Relaxed structures: I-42d CuInTe2(110) on Pn-3m Cu2O(110)

1 cell of CuInTe2(110) on 2 of Cu2O(110), with [1-11] along [1-11]; the film is strained by −3.3% and −3.4% in the plane and +3.1% along its normal. The learned potential PET-MAD placed the film on the substrate, for up to three pairs of terminations. DFT then relaxed up to 6 Å on each side of the interface, with the rest of the substrate held and the rest of the film rigid, and the same atoms of each slab alone.

The interface (75 Cu, 11 In, 32 O and 22 Te atoms), relaxed in r2SCAN+rVV10:
140
Lattice="4.2398 5.996 0 -4.2398 5.996 0 0 0 60.48" pbc="T T F"
Cu 1.817 3.002 6.75
Cu 1.818 8.998 6.75
O 0.049 3.002 7.403
O -1.995 6.001 7.432
O 2.245 6.001 7.432
O 0.049 8.998 7.403
Cu -0.877 1.411 7.561
Cu -0.875 4.595 7.565
Cu -0.877 7.407 7.561
Cu -0.875 10.591 7.565
Cu -3.097 6.001 8.879
Cu 1.143 6.001 8.879
Cu 0.923 2.997 9.066
Cu 0.923 8.993 9.066
Cu -1 1.518 10.422
O -2.087 3.004 10.445
Cu -0.996 4.486 10.417
O -4.189 6.001 10.379
O 0.05 6.001 10.379
Cu -1 7.514 10.422
O -2.087 9 10.445
Cu -0.996 10.482 10.417
Cu 1.06 2.998 11.901
Cu -3.18 5.996 11.901
Cu 1.06 5.996 11.901
Cu 1.06 8.994 11.901
Cu -1.06 1.499 13.4
O 0 2.998 13.4
Cu -1.06 4.497 13.4
Cu 3.18 4.497 13.4
O -2.12 5.996 13.4
O 2.12 5.996 13.4
Cu -1.06 7.495 13.4
O 0 8.994 13.4
Cu 1.06 2.998 14.899
Cu -3.18 5.996 14.899
Cu 1.06 5.996 14.899
Cu 1.06 8.994 14.899
O 0 0 16.398
Cu -1.06 1.499 16.398
O -2.12 2.998 16.398
O 2.12 2.998 16.398
Cu -1.06 4.497 16.398
Cu 3.18 4.497 16.398
O 0 5.996 16.398
Cu -1.06 7.495 16.398
Cu 1.06 2.998 17.897
Cu -3.18 5.996 17.897
Cu 1.06 5.996 17.897
Cu 1.06 8.994 17.897
Cu -1.06 1.499 19.396
O 0 2.998 19.396
Cu -1.06 4.497 19.396
Cu 3.18 4.497 19.396
O -2.12 5.996 19.396
O 2.12 5.996 19.396
Cu -1.06 7.495 19.396
O 0 8.994 19.396
Cu 1.06 2.998 20.895
Cu -3.18 5.996 20.895
Cu 1.06 5.996 20.895
Cu 1.06 8.994 20.895
O 0 0 22.394
Cu -1.06 1.499 22.394
O -2.12 2.998 22.394
O 2.12 2.998 22.394
Cu -1.06 4.497 22.394
Cu 3.18 4.497 22.394
O 0 5.996 22.394
Cu -1.06 7.495 22.394
Cu 1.06 2.998 23.893
Cu -3.18 5.996 23.893
Cu 1.06 5.996 23.893
Cu 1.06 8.994 23.893
Cu -1.038 1.508 25.322
O 2.161 5.999 25.347
O 0.018 3.002 25.395
Cu -1.049 4.488 25.351
O -2.09 5.994 25.355
Cu -1.022 7.497 25.371
O 0.056 8.991 25.428
Cu -1.023 10.483 25.38
Cu 0.94 5.907 26.718
Cu -3.313 6.113 26.726
Cu 1.124 2.978 26.864
Cu 0.769 8.976 27.137
O 3.906 6.22 28.044
Cu 2.974 4.586 28.084
O -0.274 5.768 28.065
Cu -1.236 7.363 28.128
Cu -1.522 4.377 28.276
Cu 2.762 7.634 28.444
O -2.136 8.961 28.418
O 1.55 8.986 28.802
Cu -3.345 6.137 29.551
Cu 0.817 5.614 29.673
In 0.568 2.842 30.095
Cu 0.963 9.795 30.608
Te 2.89 5.143 30.971
Te -1.452 5.622 31.092
Te 0.679 8.428 32.84
Te 0.839 2.605 33.159
In 2.955 6.841 33.204
Cu -1.444 7.036 33.192
Te -1.208 5.491 35.182
Cu 0.759 3.899 35.348
In 0.803 9.814 35.286
Te 2.777 5.404 35.576
Te 0.628 2.469 37.45
In -1.35 6.87 37.604
Cu 2.897 6.886 37.607
Te 0.919 8.453 37.765
Te 3.038 5.458 39.715
In 0.773 3.869 39.875
Cu 0.776 9.886 39.866
Te -1.489 5.464 40.026
Te 0.628 8.465 41.977
Cu -1.343 6.886 42.133
In 2.89 6.87 42.131
Te 0.919 2.457 42.291
Te -1.202 5.458 44.241
Cu 0.776 3.89 44.393
In 0.773 9.865 44.401
Te 2.751 5.464 44.552
Te 0.628 2.469 46.503
In -1.35 6.87 46.657
Cu 2.897 6.886 46.66
Te 0.919 8.453 46.818
Te 3.038 5.458 48.768
In 0.793 3.848 48.911
Cu 0.785 9.885 48.912
Te -1.461 5.458 49.109
Te 0.521 8.409 50.969
In 2.822 6.909 51.164
Te 0.938 2.396 51.281
Cu -1.381 6.63 51.432
In 0.992 10.481 52.739
Cu 0.795 4.4 52.759
Te 2.852 5.589 53.624
Te -1.081 5.664 53.788

The strained slab of I-42d CuInTe2(110) alone (11 Cu, 11 In and 22 Te atoms), relaxed in r2SCAN+rVV10:
44
Lattice="4.2398 5.996 0 -4.2398 5.996 0 0 0 38.4" pbc="T T F"
Te -1.616 5.685 7.554
Te 2.912 5.61 7.712
Cu 0.731 10.421 8.547
In 0.541 4.479 8.57
Cu -1.312 6.687 9.887
Te 0.62 8.432 10.036
In 2.966 6.931 10.161
Te 1.028 2.45 10.379
Te -1.249 5.488 12.207
Cu 0.756 3.934 12.434
In 0.74 9.862 12.426
Te 2.747 5.503 12.57
Te 0.623 2.485 14.517
In -1.355 6.886 14.671
Cu 2.892 6.902 14.673
Te 0.914 8.469 14.831
Te 3.033 5.474 16.781
In 0.768 3.885 16.941
Cu 0.772 9.902 16.932
Te -1.494 5.48 17.092
Te 0.623 8.481 19.043
Cu -1.348 6.902 19.2
In 2.885 6.886 19.197
Te 0.914 2.473 19.358
Te -1.207 5.474 21.307
Cu 0.771 3.906 21.459
In 0.768 9.881 21.468
Te 2.746 5.48 21.618
Te 0.623 2.485 23.57
In -1.355 6.886 23.724
Cu 2.892 6.902 23.726
Te 0.914 8.469 23.884
Te 3.033 5.474 25.834
In 0.788 3.864 25.978
Cu 0.781 9.901 25.979
Te -1.466 5.474 26.175
Te 0.516 8.425 28.035
In 2.818 6.925 28.231
Te 0.933 2.412 28.348
Cu -1.385 6.646 28.499
Cu 0.791 4.416 29.825
In 0.987 10.497 29.805
Te 2.847 5.605 30.691
Te -1.085 5.681 30.854
